Relaxed structures from a DFT study of these cases:
- a single Ir adatom on Cu(111)
- a 2-atom Ir cluster on Cu(111)
- a 3-atom Ir cluster on Cu(111)
- a 4-atom Ir cluster on Cu(111)
- a 5-atom Ir cluster on Cu(111)
- a 6-atom Ir cluster on Cu(111)

They can include metastable forms and reference structures, such as a clean host or a free molecule. Learned potentials proposed many of the starting structures, and made any amorphous part.

A slab (Cu64Ir3, net moment 2.6 μB), relaxed in r2SCAN+rVV10 with the first 32 atoms held:
67
Lattice="10.0709 0 0 5.0354 8.7217 0 0 0 24.7" pbc="T T F"
Cu 1.259 0.727 2
Cu 3.777 0.727 2
Cu 6.294 0.727 2
Cu 8.812 0.727 2
Cu 2.518 2.907 2
Cu 5.035 2.907 2
Cu 7.553 2.907 2
Cu 10.071 2.907 2
Cu 3.777 5.088 2
Cu 6.294 5.088 2
Cu 8.812 5.088 2
Cu 11.33 5.088 2
Cu 5.035 7.268 2
Cu 7.553 7.268 2
Cu 10.071 7.268 2
Cu 12.589 7.268 2
Cu 2.518 1.454 4.056
Cu 5.035 1.454 4.056
Cu 7.553 1.454 4.056
Cu 10.071 1.454 4.056
Cu 3.777 3.634 4.056
Cu 6.294 3.634 4.056
Cu 8.812 3.634 4.056
Cu 11.33 3.634 4.056
Cu 5.035 5.814 4.056
Cu 7.553 5.814 4.056
Cu 10.071 5.814 4.056
Cu 12.589 5.814 4.056
Cu 6.294 7.995 4.056
Cu 8.812 7.995 4.056
Cu 11.33 7.995 4.056
Cu 13.848 7.995 4.056
Cu 2.518 -0.001 6.102
Cu 5.036 0.006 6.11
Cu 7.554 -0.001 6.102
Cu 10.071 0.006 6.086
Cu 3.77 2.177 6.083
Cu 6.301 2.177 6.083
Cu 8.816 2.179 6.088
Cu 11.327 2.179 6.088
Cu 5.035 4.359 6.074
Cu 7.559 4.356 6.081
Cu 10.07 4.362 6.102
Cu 12.582 4.356 6.081
Cu 6.293 6.549 6.08
Cu 8.806 6.538 6.111
Cu 11.336 6.538 6.111
Cu 13.849 6.549 6.08
Cu 1.253 0.732 8.133
Cu 8.818 0.732 8.134
Cu 5.036 2.797 8.072
Cu 2.472 2.881 8.141
Cu 7.6 2.88 8.14
Cu 10.071 2.901 8.133
Cu 3.687 5.141 8.067
Cu 6.383 5.141 8.066
Cu 5.036 7.326 8.135
Cu 10.071 7.267 8.132
Cu 3.759 0.709 8.157
Cu 6.313 0.71 8.16
Cu 8.834 5.08 8.159
Cu 11.308 5.08 8.159
Cu 7.557 7.291 8.16
Cu 12.585 7.291 8.161
Ir 3.804 3.659 10.074
Ir 6.27 3.657 10.073
Ir 5.037 5.796 10.07

A slab (Cu64Ir3, net moment 1.4 μB), relaxed in RPBE with the first 32 atoms held:
67
Lattice="10.3891 0 0 5.1946 8.9972 0 0 0 25.4805" pbc="T T F"
Cu 1.299 0.75 2.063
Cu 3.896 0.75 2.063
Cu 6.493 0.75 2.063
Cu 9.091 0.75 2.063
Cu 2.598 2.999 2.063
Cu 5.194 2.999 2.063
Cu 7.792 2.999 2.063
Cu 10.389 2.999 2.063
Cu 3.896 5.249 2.063
Cu 6.493 5.249 2.063
Cu 9.091 5.249 2.063
Cu 11.688 5.249 2.063
Cu 5.194 7.498 2.063
Cu 7.792 7.498 2.063
Cu 10.389 7.498 2.063
Cu 12.987 7.498 2.063
Cu 2.598 1.5 4.184
Cu 5.194 1.5 4.184
Cu 7.792 1.5 4.184
Cu 10.389 1.5 4.184
Cu 3.896 3.749 4.184
Cu 6.493 3.749 4.184
Cu 9.091 3.749 4.184
Cu 11.688 3.749 4.184
Cu 5.194 5.998 4.184
Cu 7.792 5.998 4.184
Cu 10.389 5.998 4.184
Cu 12.987 5.998 4.184
Cu 6.493 8.248 4.184
Cu 9.091 8.248 4.184
Cu 11.688 8.248 4.184
Cu 14.286 8.248 4.184
Cu 3.908 6.742 6.237
Cu 6.53 6.732 6.227
Cu 11.641 6.727 6.223
Cu 7.791 0.018 6.259
Cu 10.376 0.04 6.252
Cu 3.894 2.243 6.288
Cu 9.09 2.22 6.315
Cu 1.312 2.261 6.285
Cu 6.484 2.257 6.275
Cu 2.63 4.533 6.342
Cu 5.187 4.517 6.294
Cu 7.804 4.485 6.266
Cu 10.391 4.489 6.283
Cu 9.09 6.761 6.347
Cu 7.777 8.971 6.326
Cu 10.388 8.984 6.303
Cu 12.892 7.411 8.165
Cu 5.305 7.572 8.171
Cu 6.555 5.168 8.348
Cu 1.295 0.798 8.395
Cu 3.869 0.753 8.395
Cu 6.44 0.837 8.373
Cu 2.605 3.025 8.39
Cu 5.164 3.029 8.366
Cu 7.814 2.976 8.366
Cu 10.381 2.975 8.383
Cu 9.112 5.229 8.393
Cu 11.669 5.213 8.399
Cu 10.383 7.508 8.54
Cu 9.022 0.683 8.619
Cu 3.975 5.323 8.64
Cu 7.789 7.47 8.568
Ir 14.282 7.52 10.211
Ir 12.082 8.411 10.347
Ir 6.044 6.521 10.355

A slab (Cu64Ir3, net moment 0.5 μB), relaxed in PBEsol with the first 32 atoms held:
67
Lattice="10.08 0 0 5.04 8.7295 0 0 0 24.7222" pbc="T T F"
Cu 1.26 0.728 2.002
Cu 3.78 0.728 2.002
Cu 6.3 0.728 2.002
Cu 8.82 0.728 2.002
Cu 2.52 2.91 2.002
Cu 5.04 2.91 2.002
Cu 7.56 2.91 2.002
Cu 10.08 2.91 2.002
Cu 3.78 5.093 2.002
Cu 6.3 5.093 2.002
Cu 8.82 5.093 2.002
Cu 11.34 5.093 2.002
Cu 5.04 7.275 2.002
Cu 7.56 7.275 2.002
Cu 10.08 7.275 2.002
Cu 12.6 7.275 2.002
Cu 2.52 1.455 4.06
Cu 5.04 1.455 4.06
Cu 7.56 1.455 4.06
Cu 10.08 1.455 4.06
Cu 3.78 3.637 4.06
Cu 6.3 3.637 4.06
Cu 8.82 3.637 4.06
Cu 11.34 3.637 4.06
Cu 5.04 5.819 4.06
Cu 7.56 5.819 4.06
Cu 10.08 5.819 4.06
Cu 12.6 5.819 4.06
Cu 6.3 8.002 4.06
Cu 8.82 8.002 4.06
Cu 11.34 8.002 4.06
Cu 13.861 8.002 4.06
Cu 6.339 6.53 6.047
Cu 11.295 6.527 6.043
Cu 7.561 0.02 6.077
Cu 10.069 0.04 6.07
Cu 1.275 2.192 6.106
Cu 3.78 2.175 6.109
Cu 6.292 2.196 6.09
Cu 8.821 2.157 6.134
Cu 7.578 4.35 6.082
Cu 5.031 4.379 6.11
Cu 10.084 4.356 6.107
Cu 3.792 6.538 6.053
Cu 7.549 8.707 6.142
Cu 10.078 8.716 6.117
Cu 2.549 4.396 6.158
Cu 8.819 6.556 6.156
Cu 12.517 7.196 7.926
Cu 5.141 7.342 7.932
Cu 6.25 0.818 8.117
Cu 2.527 2.934 8.149
Cu 5.011 2.941 8.132
Cu 7.585 2.888 8.13
Cu 10.076 2.888 8.143
Cu 6.363 5.01 8.092
Cu 3.758 0.732 8.159
Cu 1.257 0.767 8.159
Cu 8.841 5.073 8.155
Cu 11.327 5.065 8.165
Cu 7.566 7.254 8.3
Cu 10.066 7.278 8.267
Cu 8.76 0.668 8.352
Cu 3.854 5.162 8.371
Ir 13.858 7.299 9.941
Ir 11.682 8.151 10.048
Ir 5.905 6.334 10.059

A slab (Cu64Ir3, net moment 2.1 μB), relaxed in RPBE with the first 32 atoms held:
67
Lattice="10.3891 0 0 5.1946 8.9972 0 0 0 25.4805" pbc="T T F"
Cu 1.299 0.75 2.063
Cu 3.896 0.75 2.063
Cu 6.493 0.75 2.063
Cu 9.091 0.75 2.063
Cu 2.598 2.999 2.063
Cu 5.194 2.999 2.063
Cu 7.792 2.999 2.063
Cu 10.389 2.999 2.063
Cu 3.896 5.249 2.063
Cu 6.493 5.249 2.063
Cu 9.091 5.249 2.063
Cu 11.688 5.249 2.063
Cu 5.194 7.498 2.063
Cu 7.792 7.498 2.063
Cu 10.389 7.498 2.063
Cu 12.987 7.498 2.063
Cu 2.598 1.5 4.184
Cu 5.194 1.5 4.184
Cu 7.792 1.5 4.184
Cu 10.389 1.5 4.184
Cu 3.896 3.749 4.184
Cu 6.493 3.749 4.184
Cu 9.091 3.749 4.184
Cu 11.688 3.749 4.184
Cu 5.194 5.998 4.184
Cu 7.792 5.998 4.184
Cu 10.389 5.998 4.184
Cu 12.987 5.998 4.184
Cu 6.493 8.248 4.184
Cu 9.091 8.248 4.184
Cu 11.688 8.248 4.184
Cu 14.286 8.248 4.184
Cu 11.691 2.304 6.221
Cu 7.827 8.973 6.227
Cu 5.187 0 6.296
Cu 3.887 2.228 6.317
Cu 6.497 2.251 6.288
Cu 9.102 2.257 6.292
Cu 2.623 4.509 6.291
Cu 5.2 4.499 6.283
Cu 7.794 4.502 6.293
Cu 10.403 4.497 6.289
Cu 9.111 6.724 6.251
Cu 3.931 6.776 6.325
Cu 6.478 6.76 6.298
Cu 11.699 6.753 6.283
Cu 12.966 8.993 6.253
Cu 15.568 8.994 6.255
Cu 1.378 0.83 8.116
Cu 8.971 0.728 8.333
Cu 7.86 7.372 8.328
Cu 6.454 0.745 8.37
Cu 2.62 3.042 8.412
Cu 5.199 3.006 8.378
Cu 7.793 2.992 8.415
Cu 6.49 5.243 8.384
Cu 9.121 5.209 8.372
Cu 3.933 5.293 8.389
Cu 11.711 5.257 8.372
Cu 10.401 7.478 8.4
Cu 12.994 7.491 8.38
Cu 3.906 0.721 8.52
Cu 10.39 3.01 8.473
Cu 5.294 7.635 8.645
Ir 10.464 1.174 10.235
Ir 7.406 8.833 10.262
Ir 1.172 0.597 12.284

A slab (Cu64Ir3, net moment 1.6 μB), relaxed in PBEsol with the first 32 atoms held:
67
Lattice="10.08 0 0 5.04 8.7295 0 0 0 24.7222" pbc="T T F"
Cu 1.26 0.728 2.002
Cu 3.78 0.728 2.002
Cu 6.3 0.728 2.002
Cu 8.82 0.728 2.002
Cu 2.52 2.91 2.002
Cu 5.04 2.91 2.002
Cu 7.56 2.91 2.002
Cu 10.08 2.91 2.002
Cu 3.78 5.093 2.002
Cu 6.3 5.093 2.002
Cu 8.82 5.093 2.002
Cu 11.34 5.093 2.002
Cu 5.04 7.275 2.002
Cu 7.56 7.275 2.002
Cu 10.08 7.275 2.002
Cu 12.6 7.275 2.002
Cu 2.52 1.455 4.06
Cu 5.04 1.455 4.06
Cu 7.56 1.455 4.06
Cu 10.08 1.455 4.06
Cu 3.78 3.637 4.06
Cu 6.3 3.637 4.06
Cu 8.82 3.637 4.06
Cu 11.34 3.637 4.06
Cu 5.04 5.819 4.06
Cu 7.56 5.819 4.06
Cu 10.08 5.819 4.06
Cu 12.6 5.819 4.06
Cu 6.3 8.002 4.06
Cu 8.82 8.002 4.06
Cu 11.34 8.002 4.06
Cu 13.861 8.002 4.06
Cu 11.336 2.236 6.038
Cu 7.59 8.7 6.049
Cu 3.765 2.16 6.133
Cu 6.297 2.18 6.107
Cu 8.825 2.185 6.112
Cu 2.539 4.372 6.109
Cu 5.04 4.363 6.102
Cu 7.556 4.363 6.112
Cu 10.086 4.362 6.106
Cu 8.835 6.519 6.07
Cu 11.345 6.548 6.103
Cu 3.808 6.571 6.141
Cu 6.278 6.555 6.115
Cu 10.067 8.726 6.115
Cu 12.572 8.721 6.069
Cu 15.1 8.724 6.077
Cu 1.333 0.809 7.881
Cu 6.255 0.719 8.13
Cu 8.69 0.694 8.088
Cu 5.04 2.914 8.133
Cu 8.845 5.047 8.131
Cu 3.811 5.131 8.143
Cu 6.29 5.082 8.142
Cu 11.358 5.097 8.129
Cu 7.62 7.137 8.083
Cu 12.601 7.263 8.138
Cu 2.536 2.945 8.172
Cu 7.558 2.896 8.176
Cu 10.079 2.923 8.221
Cu 10.083 7.252 8.157
Cu 3.788 0.701 8.271
Cu 5.134 7.409 8.393
Ir 10.117 1.149 9.948
Ir 7.193 8.552 9.97
Ir 1.128 0.574 11.953

A slab (Cu64Ir4, net moment 4 μB), relaxed in r2SCAN+rVV10 with the first 32 atoms held:
68
Lattice="10.0709 0 0 5.0354 8.7217 0 0 0 24.7" pbc="T T F"
Cu 1.259 0.727 2
Cu 3.777 0.727 2
Cu 6.294 0.727 2
Cu 8.812 0.727 2
Cu 2.518 2.907 2
Cu 5.035 2.907 2
Cu 7.553 2.907 2
Cu 10.071 2.907 2
Cu 3.777 5.088 2
Cu 6.294 5.088 2
Cu 8.812 5.088 2
Cu 11.33 5.088 2
Cu 5.035 7.268 2
Cu 7.553 7.268 2
Cu 10.071 7.268 2
Cu 12.589 7.268 2
Cu 2.518 1.454 4.056
Cu 5.035 1.454 4.056
Cu 7.553 1.454 4.056
Cu 10.071 1.454 4.056
Cu 3.777 3.634 4.056
Cu 6.294 3.634 4.056
Cu 8.812 3.634 4.056
Cu 11.33 3.634 4.056
Cu 5.035 5.814 4.056
Cu 7.553 5.814 4.056
Cu 10.071 5.814 4.056
Cu 12.589 5.814 4.056
Cu 6.294 7.995 4.056
Cu 8.812 7.995 4.056
Cu 11.33 7.995 4.056
Cu 13.848 7.995 4.056
Cu 11.321 2.191 6.034
Cu 7.565 0.004 6.113
Cu 3.801 2.168 6.061
Cu 6.299 2.185 6.111
Cu 8.814 2.179 6.099
Cu 5.033 4.351 6.128
Cu 7.556 4.365 6.111
Cu 10.079 4.369 6.099
Cu 12.594 4.397 6.064
Cu 3.797 6.536 6.128
Cu 8.816 6.544 6.11
Cu 11.338 6.539 6.112
Cu 6.307 6.558 6.128
Cu 7.581 8.716 6.061
Cu 10.091 8.716 6.091
Cu 15.082 8.708 6.063
Cu 1.253 0.688 7.944
Cu 2.554 2.94 7.944
Cu 3.843 0.694 8.119
Cu 6.319 0.719 8.146
Cu 7.552 2.91 8.147
Cu 10.034 2.936 8.119
Cu 6.298 5.092 8.145
Cu 8.814 5.096 8.147
Cu 10.096 7.259 8.146
Cu 12.603 7.266 8.148
Cu 8.794 0.725 8.211
Cu 5.073 2.897 8.221
Cu 3.783 5.091 8.208
Cu 11.328 5.114 8.211
Cu 7.586 7.25 8.219
Cu 5.041 7.269 8.207
Ir 2.332 0.181 10.134
Ir 10.326 1.376 10.127
Ir 3.531 2.259 10.135
Ir 11.529 3.462 10.125

A slab (Cu64Ir4, net moment 3.1 μB), relaxed in r2SCAN+rVV10 with the first 32 atoms held:
68
Lattice="10.0709 0 0 5.0354 8.7217 0 0 0 24.7" pbc="T T F"
Cu 1.259 0.727 2
Cu 3.777 0.727 2
Cu 6.294 0.727 2
Cu 8.812 0.727 2
Cu 2.518 2.907 2
Cu 5.035 2.907 2
Cu 7.553 2.907 2
Cu 10.071 2.907 2
Cu 3.777 5.088 2
Cu 6.294 5.088 2
Cu 8.812 5.088 2
Cu 11.33 5.088 2
Cu 5.035 7.268 2
Cu 7.553 7.268 2
Cu 10.071 7.268 2
Cu 12.589 7.268 2
Cu 2.518 1.454 4.056
Cu 5.035 1.454 4.056
Cu 7.553 1.454 4.056
Cu 10.071 1.454 4.056
Cu 3.777 3.634 4.056
Cu 6.294 3.634 4.056
Cu 8.812 3.634 4.056
Cu 11.33 3.634 4.056
Cu 5.035 5.814 4.056
Cu 7.553 5.814 4.056
Cu 10.071 5.814 4.056
Cu 12.589 5.814 4.056
Cu 6.294 7.995 4.056
Cu 8.812 7.995 4.056
Cu 11.33 7.995 4.056
Cu 13.848 7.995 4.056
Cu 2.53 0.001 6.079
Cu 5.031 0.002 6.081
Cu 1.261 2.182 6.109
Cu 3.778 2.193 6.134
Cu 6.295 2.182 6.109
Cu 8.814 2.199 6.064
Cu 2.53 4.355 6.133
Cu 5.028 4.356 6.132
Cu 7.551 4.37 6.079
Cu 10.078 4.37 6.079
Cu 3.779 6.541 6.109
Cu 6.301 6.535 6.079
Cu 8.816 6.543 6.071
Cu 11.33 6.536 6.081
Cu 5.053 8.714 6.065
Cu 12.577 8.715 6.067
Cu 8.818 0.731 7.992
Cu 1.328 0.681 8.119
Cu 3.779 0.72 8.144
Cu 6.233 0.686 8.126
Cu 7.557 2.987 8.12
Cu 10.066 2.99 8.119
Cu 6.301 5.092 8.144
Cu 8.813 5.12 8.106
Cu 11.326 5.093 8.144
Cu 5.105 7.231 8.121
Cu 12.524 7.234 8.126
Cu 7.582 7.253 8.106
Cu 10.048 7.255 8.106
Cu 2.491 2.891 8.233
Cu 5.06 2.893 8.227
Cu 3.777 5.114 8.226
Ir 7.499 1.497 10.05
Ir 10.154 1.503 10.044
Ir 13.857 7.93 10.05
Ir 8.833 0.742 11.907

A slab (Cu64Ir4, net moment 2.8 μB), relaxed in r2SCAN+rVV10 with the first 32 atoms held:
68
Lattice="10.0709 0 0 5.0354 8.7217 0 0 0 24.7" pbc="T T F"
Cu 1.259 0.727 2
Cu 3.777 0.727 2
Cu 6.294 0.727 2
Cu 8.812 0.727 2
Cu 2.518 2.907 2
Cu 5.035 2.907 2
Cu 7.553 2.907 2
Cu 10.071 2.907 2
Cu 3.777 5.088 2
Cu 6.294 5.088 2
Cu 8.812 5.088 2
Cu 11.33 5.088 2
Cu 5.035 7.268 2
Cu 7.553 7.268 2
Cu 10.071 7.268 2
Cu 12.589 7.268 2
Cu 2.518 1.454 4.056
Cu 5.035 1.454 4.056
Cu 7.553 1.454 4.056
Cu 10.071 1.454 4.056
Cu 3.777 3.634 4.056
Cu 6.294 3.634 4.056
Cu 8.812 3.634 4.056
Cu 11.33 3.634 4.056
Cu 5.035 5.814 4.056
Cu 7.553 5.814 4.056
Cu 10.071 5.814 4.056
Cu 12.589 5.814 4.056
Cu 6.294 7.995 4.056
Cu 8.812 7.995 4.056
Cu 11.33 7.995 4.056
Cu 13.848 7.995 4.056
Cu 7.525 4.338 6.049
Cu 0.019 0.021 6.135
Cu 5.04 0.016 6.075
Cu 1.284 2.167 6.064
Cu 3.791 2.178 6.077
Cu 6.283 2.174 6.085
Cu 8.781 2.168 6.052
Cu 5.03 4.37 6.109
Cu 10.089 4.37 6.064
Cu 12.573 4.382 6.124
Cu 6.324 6.546 6.136
Cu 11.341 6.517 6.122
Cu 3.793 6.55 6.108
Cu 8.814 6.57 6.061
Cu 7.553 8.721 6.145
Cu 12.594 8.713 6.107
Cu 10.038 2.823 7.949
Cu 8.72 5.099 7.939
Cu 6.306 0.736 8.13
Cu 2.606 2.911 8.083
Cu 5.048 2.914 8.132
Cu 5.074 7.29 8.144
Cu 10.121 7.346 8.078
Cu 3.804 0.743 8.178
Cu 8.807 0.717 8.178
Cu 7.498 2.875 8.156
Cu 3.79 5.108 8.153
Cu 6.282 5.088 8.181
Cu 12.615 7.272 8.15
Cu 1.299 0.771 8.275
Cu 7.612 7.28 8.283
Cu 11.333 5.098 8.375
Ir 8.932 3.713 10.019
Ir 9.507 6.098 10.05
Ir 11.294 3.06 10.061
Ir 10.6 4.703 11.668

A slab (Cu64Ir4, net moment 3.4 μB), relaxed in RPBE with the first 32 atoms held:
68
Lattice="10.3891 0 0 5.1946 8.9972 0 0 0 25.4805" pbc="T T F"
Cu 1.299 0.75 2.063
Cu 3.896 0.75 2.063
Cu 6.493 0.75 2.063
Cu 9.091 0.75 2.063
Cu 2.598 2.999 2.063
Cu 5.194 2.999 2.063
Cu 7.792 2.999 2.063
Cu 10.389 2.999 2.063
Cu 3.896 5.249 2.063
Cu 6.493 5.249 2.063
Cu 9.091 5.249 2.063
Cu 11.688 5.249 2.063
Cu 5.194 7.498 2.063
Cu 7.792 7.498 2.063
Cu 10.389 7.498 2.063
Cu 12.987 7.498 2.063
Cu 2.598 1.5 4.184
Cu 5.194 1.5 4.184
Cu 7.792 1.5 4.184
Cu 10.389 1.5 4.184
Cu 3.896 3.749 4.184
Cu 6.493 3.749 4.184
Cu 9.091 3.749 4.184
Cu 11.688 3.749 4.184
Cu 5.194 5.998 4.184
Cu 7.792 5.998 4.184
Cu 10.389 5.998 4.184
Cu 12.987 5.998 4.184
Cu 6.493 8.248 4.184
Cu 9.091 8.248 4.184
Cu 11.688 8.248 4.184
Cu 14.286 8.248 4.184
Cu 3.918 2.234 6.247
Cu 11.677 2.258 6.219
Cu 12.989 4.534 6.248
Cu 7.818 8.989 6.246
Cu 15.556 8.981 6.248
Cu 7.803 0.003 6.301
Cu 9.091 2.246 6.289
Cu 6.494 2.252 6.299
Cu 5.189 4.485 6.318
Cu 7.792 4.501 6.296
Cu 10.395 4.504 6.289
Cu 3.914 6.74 6.314
Cu 11.693 6.741 6.3
Cu 6.504 6.764 6.317
Cu 9.091 6.75 6.298
Cu 10.406 8.99 6.279
Cu 1.289 0.704 8.181
Cu 2.634 3.034 8.181
Cu 3.963 0.714 8.372
Cu 6.519 0.739 8.391
Cu 7.785 3.001 8.392
Cu 10.346 3.027 8.373
Cu 6.495 5.25 8.392
Cu 9.088 5.257 8.392
Cu 10.413 7.484 8.391
Cu 12.999 7.493 8.394
Cu 9.072 0.747 8.476
Cu 5.227 2.985 8.484
Cu 3.902 5.252 8.457
Cu 11.683 5.269 8.477
Cu 5.197 7.495 8.457
Cu 7.823 7.48 8.483
Ir 2.393 0.216 10.415
Ir 10.684 1.422 10.405
Ir 3.609 2.322 10.414
Ir 11.905 3.535 10.405

A slab (Cu64Ir4, net moment 2.5 μB), relaxed in PBEsol with the first 32 atoms held:
68
Lattice="10.08 0 0 5.04 8.7295 0 0 0 24.7222" pbc="T T F"
Cu 1.26 0.728 2.002
Cu 3.78 0.728 2.002
Cu 6.3 0.728 2.002
Cu 8.82 0.728 2.002
Cu 2.52 2.91 2.002
Cu 5.04 2.91 2.002
Cu 7.56 2.91 2.002
Cu 10.08 2.91 2.002
Cu 3.78 5.093 2.002
Cu 6.3 5.093 2.002
Cu 8.82 5.093 2.002
Cu 11.34 5.093 2.002
Cu 5.04 7.275 2.002
Cu 7.56 7.275 2.002
Cu 10.08 7.275 2.002
Cu 12.6 7.275 2.002
Cu 2.52 1.455 4.06
Cu 5.04 1.455 4.06
Cu 7.56 1.455 4.06
Cu 10.08 1.455 4.06
Cu 3.78 3.637 4.06
Cu 6.3 3.637 4.06
Cu 8.82 3.637 4.06
Cu 11.34 3.637 4.06
Cu 5.04 5.819 4.06
Cu 7.56 5.819 4.06
Cu 10.08 5.819 4.06
Cu 12.6 5.819 4.06
Cu 6.3 8.002 4.06
Cu 8.82 8.002 4.06
Cu 11.34 8.002 4.06
Cu 13.861 8.002 4.06
Cu 11.327 2.191 6.035
Cu 7.567 0.001 6.118
Cu 3.803 2.168 6.064
Cu 6.303 2.185 6.116
Cu 8.817 2.179 6.106
Cu 5.034 4.355 6.136
Cu 7.559 4.367 6.118
Cu 10.084 4.372 6.106
Cu 12.603 4.402 6.068
Cu 3.796 6.54 6.136
Cu 8.821 6.547 6.116
Cu 11.344 6.544 6.118
Cu 6.308 6.561 6.135
Cu 7.586 8.72 6.064
Cu 10.098 8.721 6.099
Cu 15.091 8.712 6.068
Cu 1.252 0.686 7.939
Cu 2.554 2.94 7.939
Cu 3.841 0.694 8.126
Cu 10.042 2.934 8.125
Cu 6.321 0.719 8.156
Cu 8.795 0.721 8.22
Cu 5.078 2.9 8.227
Cu 7.557 2.91 8.158
Cu 3.784 5.093 8.223
Cu 6.301 5.094 8.155
Cu 8.82 5.099 8.158
Cu 11.335 5.12 8.22
Cu 7.589 7.25 8.227
Cu 5.043 7.274 8.222
Cu 10.1 7.264 8.156
Cu 12.611 7.271 8.158
Ir 2.322 0.183 10.114
Ir 10.342 1.369 10.104
Ir 3.524 2.265 10.114
Ir 11.547 3.458 10.104

A slab (Cu64Ir4, net moment 2.2 μB), relaxed in RPBE with the first 32 atoms held:
68
Lattice="10.3891 0 0 5.1946 8.9972 0 0 0 25.4805" pbc="T T F"
Cu 1.299 0.75 2.063
Cu 3.896 0.75 2.063
Cu 6.493 0.75 2.063
Cu 9.091 0.75 2.063
Cu 2.598 2.999 2.063
Cu 5.194 2.999 2.063
Cu 7.792 2.999 2.063
Cu 10.389 2.999 2.063
Cu 3.896 5.249 2.063
Cu 6.493 5.249 2.063
Cu 9.091 5.249 2.063
Cu 11.688 5.249 2.063
Cu 5.194 7.498 2.063
Cu 7.792 7.498 2.063
Cu 10.389 7.498 2.063
Cu 12.987 7.498 2.063
Cu 2.598 1.5 4.184
Cu 5.194 1.5 4.184
Cu 7.792 1.5 4.184
Cu 10.389 1.5 4.184
Cu 3.896 3.749 4.184
Cu 6.493 3.749 4.184
Cu 9.091 3.749 4.184
Cu 11.688 3.749 4.184
Cu 5.194 5.998 4.184
Cu 7.792 5.998 4.184
Cu 10.389 5.998 4.184
Cu 12.987 5.998 4.184
Cu 6.493 8.248 4.184
Cu 9.091 8.248 4.184
Cu 11.688 8.248 4.184
Cu 14.286 8.248 4.184
Cu 1.326 2.237 6.249
Cu 9.059 2.237 6.237
Cu 7.764 4.476 6.234
Cu 10.405 4.506 6.25
Cu 9.094 6.779 6.246
Cu 0.023 0.024 6.322
Cu 5.199 0.012 6.264
Cu 3.907 2.248 6.266
Cu 6.483 2.244 6.269
Cu 5.189 4.509 6.29
Cu 12.966 4.519 6.316
Cu 11.696 6.72 6.315
Cu 3.914 6.758 6.291
Cu 6.526 6.755 6.323
Cu 7.79 8.995 6.336
Cu 12.992 8.988 6.288
Cu 10.358 2.905 8.189
Cu 8.992 5.268 8.179
Cu 2.681 3.007 8.35
Cu 10.439 7.572 8.343
Cu 9.083 0.735 8.418
Cu 3.925 0.768 8.422
Cu 6.505 0.758 8.366
Cu 5.206 3.006 8.368
Cu 7.737 2.967 8.417
Cu 6.477 5.249 8.422
Cu 3.909 5.271 8.391
Cu 5.238 7.523 8.388
Cu 13.014 7.501 8.388
Cu 1.343 0.803 8.546
Cu 7.862 7.51 8.557
Cu 11.688 5.256 8.675
Ir 9.236 3.843 10.273
Ir 9.82 6.254 10.348
Ir 11.624 3.175 10.358
Ir 10.877 4.811 11.996

A slab (Cu64Ir4, net moment 1.5 μB), relaxed in PBEsol with the first 32 atoms held:
68
Lattice="10.08 0 0 5.04 8.7295 0 0 0 24.7222" pbc="T T F"
Cu 1.26 0.728 2.002
Cu 3.78 0.728 2.002
Cu 6.3 0.728 2.002
Cu 8.82 0.728 2.002
Cu 2.52 2.91 2.002
Cu 5.04 2.91 2.002
Cu 7.56 2.91 2.002
Cu 10.08 2.91 2.002
Cu 3.78 5.093 2.002
Cu 6.3 5.093 2.002
Cu 8.82 5.093 2.002
Cu 11.34 5.093 2.002
Cu 5.04 7.275 2.002
Cu 7.56 7.275 2.002
Cu 10.08 7.275 2.002
Cu 12.6 7.275 2.002
Cu 2.52 1.455 4.06
Cu 5.04 1.455 4.06
Cu 7.56 1.455 4.06
Cu 10.08 1.455 4.06
Cu 3.78 3.637 4.06
Cu 6.3 3.637 4.06
Cu 8.82 3.637 4.06
Cu 11.34 3.637 4.06
Cu 5.04 5.819 4.06
Cu 7.56 5.819 4.06
Cu 10.08 5.819 4.06
Cu 12.6 5.819 4.06
Cu 6.3 8.002 4.06
Cu 8.82 8.002 4.06
Cu 11.34 8.002 4.06
Cu 13.861 8.002 4.06
Cu 0.021 0.022 6.143
Cu 5.044 0.016 6.08
Cu 1.288 2.167 6.068
Cu 3.794 2.179 6.081
Cu 6.286 2.175 6.084
Cu 8.787 2.168 6.054
Cu 7.529 4.342 6.051
Cu 5.034 4.375 6.113
Cu 10.098 4.374 6.067
Cu 12.583 4.387 6.13
Cu 11.351 6.521 6.129
Cu 3.798 6.557 6.113
Cu 6.331 6.554 6.144
Cu 8.821 6.58 6.065
Cu 12.605 8.72 6.11
Cu 7.557 8.727 6.158
Cu 10.048 2.824 7.945
Cu 8.728 5.106 7.935
Cu 6.311 0.735 8.131
Cu 2.611 2.915 8.088
Cu 5.051 2.916 8.133
Cu 5.08 7.298 8.149
Cu 10.131 7.353 8.084
Cu 3.806 0.743 8.186
Cu 8.815 0.718 8.185
Cu 7.496 2.872 8.151
Cu 3.792 5.113 8.155
Cu 6.289 5.092 8.189
Cu 12.626 7.277 8.152
Cu 1.3 0.778 8.305
Cu 7.623 7.285 8.312
Cu 11.332 5.096 8.407
Ir 8.923 3.707 9.984
Ir 9.515 6.09 10.042
Ir 11.292 3.06 10.05
Ir 10.548 4.663 11.663
